Relaxed structures: CuSn with Pd on 2 of 10 Cu sites

The cell and atoms relaxed within their starting symmetry. The learned potential PET-MAD chose the sites of any additives.

The crystal (Cu8Pd2Sn10), relaxed in r2SCAN:
{"group": "C2/c", "cell": {"a": 16.106, "b": 7.137, "c": 6.578, "beta": 90.55}, "sites": [["Cu", "8f", 0.0498, 0.25, 0.1025], ["Cu", "8f", 0.1468, 0.2499, 0.8087], ["Pd", "4d", 0.25, 0.25, 0.5], ["Sn", "4e", 0, 0.0818, 0.75], ["Sn", "8f", 0.0986, 0.4156, 0.4565], ["Sn", "8f", 0.1999, 0.0852, 0.1494]]}
